Relaxed point defects in Li4Mg2GeSi3Te4S8 (P1)

Each is one defect in a periodic cell, named by the atoms that it adds and removes. Nearby atoms may have rearranged, and its site needn't be the most stable one. Unless it was free, the lattice is the bulk crystal's, which may come from another functional.

One S vacancy (Ge3Li12Mg6S23Si9Te12, charge -1, atomic moments summing to 0.6 μB), relaxed in r2SCAN:
65
Lattice="-8.2733 -6.4026 0.0968 -4.1717 -2.9731 -12.3398 3.4654 -12.9939 0.2411" pbc="T T T"
Ge -8.401 -20.14 -10.361
Li -2.82 -9.385 -10.321
S -5.258 -8.971 -10.265
Te -7.63 -5.81 -10.291
Li -4.241 -15.929 -10.153
Ge -6.579 -13.101 -10.161
Li -7.954 -9.389 -10.24
Ge -5.071 -6.595 -10.155
S -6.614 -15.347 -10.1
Te -2.328 -12.264 -10.145
Te -8.993 -12.167 -10.141
S -1.711 -8.685 -8.136
Si -8.447 -6.643 -8.059
Te -7.458 -19.153 -7.973
Li -7.674 -16.026 -7.969
S -3.074 -15.214 -7.99
Si -3.218 -13.072 -7.952
S -8.249 -8.772 -7.962
Si -1.675 -6.534 -7.986
Te -5.617 -12.326 -7.86
Li -5.86 -9.406 -7.917
Te -3.932 -5.498 -7.847
Li -0.668 -15.346 -7.545
S -7.497 -5.746 -6.407
S -8.827 -12.295 -6.223
S -2.313 -12.26 -6.224
Mg -2.544 -9.827 -6.11
Mg -4.148 -16.309 -6.031
Mg -9.188 -9.904 -6.003
S -6.503 -15.555 -5.758
S -4.811 -8.935 -5.745
S -3.089 -2.449 -5.648
Li -7.965 -6.725 -4.254
Li -1.358 -6.797 -4.245
Li -2.841 -13.246 -4.094
Si 0.803 -9.686 -4.068
S -1.273 -9.21 -4.071
Te -4.02 -5.701 -4.123
S -2.836 -15.659 -3.996
Te -5.498 -12.132 -3.974
Si -5.813 -9.599 -4.028
S -7.881 -9.136 -4.046
Te 1.082 -12.221 -3.923
Si -0.766 -16.154 -3.806
S -6.512 -15.239 -2.204
Li -2.597 -10.144 -2.186
S -4.88 -8.811 -2.228
S -0.44 -6.008 -2.158
Li -0.897 -3.511 -2.195
Li -4.155 -16.575 -2.141
S -7.129 -6.029 -2.087
S 0.118 -15.36 -1.973
Si -5.089 -6.616 -2.004
Si -6.694 -13.048 -1.927
S -2.082 -12.588 -1.913
Si -0.039 -13.153 -1.812
S -4.065 -6.005 -0.299
Mg -1.706 -6.698 -0.173
S -5.795 -12.51 -0.125
S 0.929 -12.544 -0.061
Te -1.248 -9.383 0.034
Te 0.343 -2.707 0.05
Te -3.007 -15.832 0.142
Mg -3.432 -13.162 0.128
Mg 3.325 -13.041 0.152

One Li vacancy (Ge3Li11Mg6S24Si9Te12, charge -1), loosely relaxed in r2SCAN:
65
Lattice="-8.2733 -6.4026 0.0968 -4.1717 -2.9731 -12.3398 3.4654 -12.9939 0.2411" pbc="T T T"
Li -9.284 -9.368 -10.312
Li -2.612 -9.402 -10.302
S -11.677 -8.823 -10.262
Te -7.424 -5.794 -10.264
Li -4.201 -15.865 -10.205
Te -9.079 -12.281 -10.206
Te -2.377 -12.327 -10.177
S -4.993 -8.859 -10.186
Ge -4.953 -6.616 -10.245
Ge -8.194 -19.578 -10.052
S -6.586 -15.307 -10.12
Ge -6.606 -13.064 -10.147
S -1.594 -8.766 -8.078
S -8.292 -8.717 -8.066
S -3.193 -15.237 -7.968
Li -5.904 -9.363 -7.963
Si -8.331 -6.583 -8.038
Si -1.665 -6.628 -8.033
Li -7.492 -15.833 -7.891
Si -3.262 -13.103 -7.931
Te -4.055 -5.819 -7.911
Te -7.262 -18.765 -7.756
Li -0.802 -15.891 -7.847
Te -5.661 -12.295 -7.838
S -7.367 -5.76 -6.365
S -2.273 -12.28 -6.272
S -8.923 -12.206 -6.298
Mg -2.534 -9.849 -6.065
Mg -4.145 -16.321 -5.957
Mg -9.195 -9.778 -6.003
S -3.229 -2.526 -5.853
S -4.817 -9 -5.768
S -6.438 -15.472 -5.672
Li -7.937 -6.774 -4.219
Li -1.249 -6.734 -4.215
Li -2.877 -13.232 -4.114
S -1.228 -9.184 -4.064
Te -3.967 -5.672 -4.07
Te -5.517 -12.161 -3.954
Te 1.094 -12.232 -3.967
Si 0.839 -9.701 -4.032
Si -5.853 -9.621 -4.043
S -7.896 -9.164 -4.017
Si -0.778 -16.124 -3.874
S -2.863 -15.651 -3.949
S -4.886 -8.805 -2.251
Li -2.56 -10.046 -2.167
Li -4.149 -16.578 -2.059
S -6.466 -15.323 -2.148
S 0.123 -15.302 -2.085
S -0.387 -6.094 -2.081
S -7.118 -6.03 -2.064
S -2.07 -12.491 -1.959
Si -5.079 -6.619 -1.987
Si -6.678 -13.122 -1.89
Si -0.049 -13.143 -1.876
S -4.113 -6.081 -0.219
Mg -0.177 -0.279 -0.159
S -5.703 -12.6 -0.112
S 0.941 -12.566 -0.124
Mg -1.701 -6.54 -0.058
Te 0.199 -2.976 -0.115
Mg -3.334 -13.124 0.076
Te -1.266 -9.262 0.106
Te -2.821 -15.812 0.205

One interstitial S atom (Ge3Li12Mg6S25Si9Te12, charge -1, atomic moments summing to 0.6 μB), loosely relaxed in r2SCAN:
67
Lattice="-8.2733 -6.4026 0.0968 -4.1717 -2.9731 -12.3398 3.4654 -12.9939 0.2411" pbc="T T T"
Mg -1.126 -16.239 -11.993
Li -9.287 -9.295 -10.489
Te -9.122 -12.291 -10.315
Te -7.46 -5.821 -10.334
Li -4.32 -15.922 -10.164
Ge -6.651 -13.113 -10.153
Te -2.426 -12.334 -10.198
Li -2.664 -9.451 -10.239
S -5.07 -8.94 -10.182
Ge -8.231 -19.531 -10.069
S -6.656 -15.348 -10.123
Ge -5.033 -6.702 -10.138
S -8.212 -21.771 -9.934
S -8.357 -8.676 -8.185
S -1.576 -8.736 -8.072
Si -1.658 -6.598 -8.101
Si -8.417 -6.549 -8.117
S -3.228 -15.269 -8.006
Li -6.018 -9.439 -7.989
Li -7.472 -15.746 -7.863
Si -3.262 -13.129 -7.948
Te -5.662 -12.341 -7.868
Te -7.292 -18.64 -7.823
Li -0.848 -15.883 -7.827
Te -4.088 -5.885 -7.832
S -8.751 -12.079 -6.535
S -7.45 -5.747 -6.448
S -2.264 -12.354 -6.276
Mg -9.298 -9.677 -6.128
Mg -4.167 -16.315 -5.988
Mg -2.425 -9.894 -6.047
S 0.248 -15.102 -5.774
S -4.81 -9.456 -5.841
S -6.443 -15.434 -5.615
Li -0.141 -6.799 -4.478
Te -3.007 -5.172 -4.359
Li -3.097 -13.337 -4.153
Si -0.648 -15.948 -4.066
S -7.942 -9.062 -4.15
S -1.193 -9.096 -4.056
Li -7.892 -6.634 -4.128
S -2.777 -15.809 -4
Si 0.851 -9.698 -3.965
Si -5.802 -9.059 -4.032
S -5.31 -6.823 -4.004
Te -5.619 -12.166 -3.876
Te 1.107 -12.188 -3.931
Li -0.905 -3.822 -2.438
S 0.145 -15.21 -2.168
Li -2.655 -10.072 -2.218
S -6.475 -15.392 -2.053
Li -4.142 -16.693 -2.03
S -2.141 -12.513 -2.044
S -0.374 -6.214 -2.029
Si -0.099 -13.069 -1.875
S -5.187 -9.169 -1.949
Si -5.427 -6.976 -1.866
Si -6.596 -13.163 -1.824
S -7.395 -6.159 -1.752
S -4.167 -6.027 -0.488
S 0.769 -12.51 -0.056
Mg -1.805 -6.644 -0.067
Mg -3.346 -13.123 0.043
S -5.717 -12.661 0.009
Te -1.341 -9.326 0.076
Te 0.177 -2.934 0.054
Te -2.817 -15.816 0.183

Te in place of one Mg atom (Ge3Li12Mg5S24Si9Te13, charge +4), loosely relaxed in r2SCAN:
66
Lattice="-8.2733 -6.4026 0.0968 -4.1717 -2.9731 -12.3398 3.4654 -12.9939 0.2411" pbc="T T T"
Te -6.389 -18.841 -11.611
Te -9.155 -12.299 -10.392
Li -2.601 -9.445 -10.365
Li -4.032 -15.308 -10.253
Ge -5.183 -6.632 -10.275
S -6.451 -15.126 -10.166
Te -2.322 -12.376 -10.215
S -11.694 -8.904 -10.175
Ge -6.669 -12.914 -10.082
Li -9.374 -9.516 -10.102
S -5.174 -8.874 -10.029
Te -4.264 -18.396 -9.863
Ge -8.172 -19.681 -9.799
S -1.652 -8.776 -8.196
Si -1.746 -6.655 -8.211
S -8.35 -8.637 -8.067
Te -4.196 -5.891 -7.988
Li -7.5 -15.722 -7.912
S -3.207 -15.197 -7.942
Si -3.253 -13.08 -7.931
Te -5.622 -12.157 -7.856
Si -8.557 -6.546 -7.876
Li -0.869 -15.908 -7.758
Li -6.009 -9.222 -7.671
Te -7.47 -18.784 -7.483
S -9.007 -12.19 -6.501
S -7.336 -5.693 -6.42
S -2.302 -12.228 -6.289
Mg -9.266 -9.794 -6.067
Mg -2.551 -9.815 -6.127
Mg -4.158 -16.238 -5.922
S -3.268 -2.571 -5.807
S -6.452 -15.43 -5.688
S -4.786 -8.897 -5.644
Li -1.083 -6.939 -4.527
Li -7.861 -6.744 -4.235
Li -2.733 -13.24 -4.121
Te -5.428 -12.189 -4.052
Si 0.842 -9.765 -4.091
S -1.225 -9.285 -4.102
S -7.901 -9.173 -4.083
Te 1.173 -12.288 -3.979
Si -5.834 -9.667 -4.005
Te -3.851 -5.701 -3.981
S -2.857 -15.662 -3.875
Si -0.796 -16.166 -3.831
Li -1.052 -3.703 -2.466
S -0.218 -6.196 -2.384
Li -4.308 -16.713 -2.306
Li -2.63 -10.109 -2.313
S -6.468 -15.441 -2.158
S -4.991 -8.897 -2.123
S 0.148 -15.361 -2.027
Si -6.488 -13.26 -2.005
Si -5.107 -6.718 -2.034
S -7.09 -5.995 -1.994
Si 0.032 -13.16 -1.884
S -1.984 -12.495 -1.921
S -5.605 -12.775 -0.17
S 1.03 -12.56 -0.151
Te -1.735 -6.401 -0.145
S -4.272 -6.201 -0.116
Mg -0.134 -0.299 -0.117
Te -1.236 -9.112 0.031
Te 0.209 -3.084 -0.048
Mg -3.191 -13.087 0.112

Li in place of one S atom (Ge3Li13Mg6S23Si9Te12, charge +4, atomic moments summing to 0.6 μB), relaxed in r2SCAN:
66
Lattice="-8.2733 -6.4026 0.0968 -4.1717 -2.9731 -12.3398 3.4654 -12.9939 0.2411" pbc="T T T"
Te -3.761 -5.871 -12.244
Mg -7.481 -16.182 -12.091
Te -7.016 -18.966 -11.901
Te -4.715 -12.454 -11.745
Te -8.903 -12.288 -10.379
Li -2.776 -8.965 -10.406
Li -7.961 -9.49 -10.32
Ge -5.278 -6.584 -10.294
Te -4.307 -18.678 -10.198
Li -4.125 -15.806 -10.165
S -5.272 -8.835 -10.197
Li -3.313 -3.763 -10.174
Ge -8.553 -20.156 -10.104
S -6.518 -15.394 -9.955
Te -2.532 -11.954 -10.05
Ge -6.503 -13.176 -9.887
S -8.526 -8.676 -8.163
S -1.733 -8.686 -8.18
Si -8.652 -6.551 -8.176
Si -1.707 -6.565 -8.197
Te -4.082 -5.596 -8.145
S -3.109 -15.051 -7.981
Te -7.612 -18.814 -7.909
Li -7.642 -15.847 -7.808
Si -3.496 -12.981 -7.824
Li -6.042 -9.19 -7.817
Te -5.857 -12.264 -7.582
Li -1.11 -14.221 -6.715
S -7.481 -5.692 -6.675
S -9.013 -12.174 -6.427
S -2.374 -12.143 -6.257
Mg -2.572 -9.675 -6.064
Mg -4.159 -16.257 -6.033
Mg -9.194 -9.772 -6.049
S -6.468 -15.491 -5.666
S -4.881 -8.9 -5.691
S -3.152 -2.566 -5.749
Li -7.672 -6.71 -4.476
Li -1.136 -6.806 -4.332
Te -3.853 -5.691 -4.15
S -2.804 -15.611 -4.012
Li -2.831 -13.175 -3.987
Te -5.488 -12.148 -3.962
Si 0.847 -9.751 -4.025
Si -5.858 -9.625 -3.982
S -1.222 -9.212 -4.037
S -7.932 -9.122 -4.002
Te 1.1 -12.302 -3.949
Si -0.755 -16.168 -3.826
Li -2.734 -10.2 -2.441
Li -0.969 -3.819 -2.303
Li -4.056 -16.524 -2.162
S -4.922 -8.862 -2.159
S -6.938 -5.939 -2.236
S -6.442 -15.366 -2.127
Si -4.936 -6.665 -2.079
S -0.335 -6.169 -2.122
S 0.087 -15.339 -1.974
Si -6.584 -13.18 -1.907
Si -0.062 -13.134 -1.832
S -2.069 -12.458 -1.765
Mg -0.462 -0.688 -1.256
S -3.881 -6.135 -0.341
S -5.68 -12.704 -0.086
S 1.056 -12.66 -0.117
Mg -1.523 -6.756 -0.124

Mg in place of one Te atom (Ge3Li12Mg7S24Si9Te11, charge +1, atomic moments summing to 0.6 μB), loosely relaxed in r2SCAN:
66
Lattice="-8.2733 -6.4026 0.0968 -4.1717 -2.9731 -12.3398 3.4654 -12.9939 0.2411" pbc="T T T"
Mg -5.764 -9.346 -12.187
Mg -1.032 -16.156 -12.001
Te -5.47 -5.883 -11.783
S -6.709 -15.22 -10.263
Li -4.345 -15.794 -10.208
Ge -6.696 -12.985 -10.231
Te -2.49 -12.34 -10.239
Te -9.179 -12.167 -10.152
Li -2.541 -9.418 -10.237
S -11.605 -8.793 -10.173
Li -9.263 -9.323 -10.12
Ge -8.159 -19.479 -9.919
S -4.937 -9.056 -9.867
Te -5.456 -18.441 -9.371
Ge -5.441 -6.939 -9.389
S -1.528 -8.718 -8.056
Si -7.535 -6.805 -8.07
S -3.192 -15.295 -8.04
Si -3.304 -13.153 -8.002
Si -1.605 -6.598 -7.959
Li -7.379 -15.398 -7.881
S -8.19 -8.825 -7.945
Li -0.796 -15.824 -7.818
Te -5.77 -12.517 -7.826
Li -5.936 -9.76 -7.753
Te -3.913 -5.725 -7.709
S -2.244 -12.331 -6.381
S -8.873 -12.196 -6.2
S -7.18 -5.828 -6.245
Mg -2.502 -9.905 -6.12
Mg -4.106 -16.408 -6.038
Mg -9.183 -9.788 -5.896
S -3.219 -2.528 -5.772
S -6.383 -15.527 -5.653
S -4.771 -8.986 -5.702
Li -2.86 -13.259 -4.217
Li -1.336 -6.749 -4.201
S -1.244 -9.176 -4.117
Li -7.849 -6.781 -4.134
S -2.915 -15.685 -3.966
Te -5.515 -12.156 -3.982
Te 1.162 -12.208 -3.965
Si 0.812 -9.68 -4.047
Si -5.755 -9.614 -3.97
Si -0.851 -16.147 -3.862
S -7.831 -9.172 -3.893
Te -4.036 -5.685 -3.95
Li -4.431 -16.803 -2.298
Li -2.484 -9.996 -2.187
S -6.572 -15.279 -2.128
S 0.102 -15.255 -2.08
S -2.096 -12.437 -2.06
S -4.839 -8.804 -2.111
S -0.444 -6.032 -2.056
Si -6.705 -13.091 -1.914
Si -0.074 -13.03 -1.89
Si -5.114 -6.611 -1.866
S -7.185 -6.2 -1.845
Li 0.187 -3.735 -1.739
S -5.812 -12.391 -0.158
Te -3.382 -15.761 -0.075
Mg -3.443 -13.009 -0.059
S 0.846 -12.424 -0.121
S -4.083 -5.914 -0.098
Mg -4.104 -3.336 -0.005
Te -1.281 -9.118 0.09

Si in place of one S atom (Ge3Li12Mg6S23Si10Te12, charge -1, atomic moments summing to 0.4 μB), relaxed in r2SCAN:
66
Lattice="-8.2733 -6.4026 0.0968 -4.1717 -2.9731 -12.3398 3.4654 -12.9939 0.2411" pbc="T T T"
Mg -5.747 -9.702 -12.159
Te -5.444 -12.384 -12.13
S -11.613 -8.912 -10.391
Ge -4.672 -6.497 -10.381
Li -9.147 -9.276 -10.293
Li -4.261 -15.944 -10.229
Te -9.19 -12.262 -10.186
Te -2.332 -12.332 -10.208
Li -2.561 -9.402 -10.201
Te -7.292 -5.79 -10.201
Ge -8.172 -19.644 -10.098
S -6.668 -15.361 -10.073
Ge -6.723 -13.123 -10.082
S -4.883 -8.807 -10.115
S -3.209 -15.228 -8.055
Si -8.293 -6.57 -8.05
Li -0.84 -16.03 -7.984
Si -3.283 -13.097 -7.983
S -8.257 -8.702 -7.967
S -1.581 -8.702 -8.007
Si -1.735 -6.558 -7.953
Li -7.557 -15.925 -7.863
Li -5.841 -9.2 -7.903
Te -7.269 -18.845 -7.785
Te -5.671 -12.273 -7.844
Te -4.126 -5.888 -7.808
S -7.392 -5.705 -6.352
S -2.326 -12.269 -6.302
S -8.881 -12.094 -6.303
Mg -4.179 -16.283 -6.06
Mg -2.57 -9.838 -6.067
Mg -9.336 -9.688 -5.911
S -6.454 -15.436 -5.705
S 0.095 -15.411 -5.736
S -4.811 -8.96 -5.629
Li -1.05 -6.787 -4.311
Li -7.892 -6.56 -4.196
Li -2.932 -13.212 -4.138
Si 0.871 -9.715 -4.063
S -1.195 -9.228 -4.09
Te -3.812 -5.561 -4.07
Si -0.879 -16.051 -4.014
S -2.955 -15.638 -4.02
Te 1.14 -12.246 -3.984
Te -5.542 -12.104 -3.851
Si -5.763 -9.509 -3.818
Si -8.049 -9.186 -3.588
S -6.429 -15.375 -2.16
S -0.026 -15.275 -2.184
Li -2.43 -10.015 -2.157
Li -4.118 -16.505 -2.057
S -4.595 -8.685 -2.127
S -6.901 -5.913 -2.092
S -2.072 -12.469 -1.978
Si -4.876 -6.527 -1.981
S -0.468 -6.419 -2.007
Si -0.049 -13.102 -1.898
Si -6.672 -13.182 -1.844
Li -2.188 -4.344 -1.815
Te 0.113 -2.995 -1.126
S -3.847 -5.832 -0.274
Mg -0.093 -0.359 -0.346
S -5.734 -12.626 -0.067
S 0.987 -12.643 -0.146
Mg -3.35 -13.112 0.074
Te -2.786 -15.786 0.196

Ge in place of one S atom (Ge4Li12Mg6S23Si9Te12, charge -1, atomic moments summing to 0.4 μB), relaxed in r2SCAN:
66
Lattice="-8.2733 -6.4026 0.0968 -4.1717 -2.9731 -12.3398 3.4654 -12.9939 0.2411" pbc="T T T"
Mg -5.746 -9.688 -12.168
Te -5.442 -12.371 -12.137
S -11.613 -8.905 -10.38
Ge -4.677 -6.504 -10.382
Li -9.148 -9.276 -10.306
Li -4.257 -15.941 -10.234
Te -9.187 -12.264 -10.19
Te -2.336 -12.334 -10.209
Li -2.561 -9.405 -10.207
Te -7.291 -5.791 -10.208
Ge -8.174 -19.638 -10.095
S -6.662 -15.356 -10.082
Ge -6.717 -13.118 -10.089
S -4.884 -8.809 -10.113
S -3.212 -15.229 -8.053
Si -8.291 -6.566 -8.053
Li -0.848 -16.029 -7.983
Si -3.285 -13.097 -7.983
S -8.259 -8.699 -7.972
S -1.576 -8.708 -8.012
Si -1.729 -6.565 -7.959
Li -7.546 -15.915 -7.868
Li -5.841 -9.206 -7.901
Te -7.264 -18.837 -7.786
Te -5.673 -12.273 -7.846
Te -4.117 -5.889 -7.811
S -7.386 -5.705 -6.355
S -2.325 -12.268 -6.304
S -8.875 -12.1 -6.307
Mg -4.176 -16.281 -6.054
Mg -2.57 -9.837 -6.07
Mg -9.363 -9.704 -5.948
S -6.45 -15.433 -5.703
S 0.086 -15.404 -5.731
S -4.811 -8.96 -5.628
Li -1.058 -6.785 -4.313
Li -7.89 -6.55 -4.2
Li -2.924 -13.216 -4.14
Si 0.871 -9.711 -4.063
S -1.195 -9.225 -4.093
Te -3.818 -5.564 -4.07
Si -0.879 -16.055 -4.004
S -2.956 -15.644 -4.009
Te 1.141 -12.243 -3.985
Te -5.531 -12.111 -3.857
Si -5.764 -9.517 -3.816
Ge -8.113 -9.203 -3.582
S -6.434 -15.376 -2.157
S -0.022 -15.276 -2.175
Li -2.428 -10.016 -2.16
Li -4.128 -16.521 -2.053
S -4.597 -8.692 -2.122
S -6.908 -5.932 -2.087
S -2.067 -12.467 -1.981
Si -4.879 -6.536 -1.977
S -0.462 -6.407 -2.015
Si -0.044 -13.1 -1.897
Si -6.667 -13.181 -1.849
Li -2.145 -4.329 -1.838
Te 0.115 -3.003 -1.017
S -3.85 -5.831 -0.276
Mg -0.097 -0.357 -0.328
S -5.73 -12.628 -0.07
S 0.989 -12.624 -0.149
Mg -3.346 -13.114 0.068
Te -2.789 -15.789 0.194
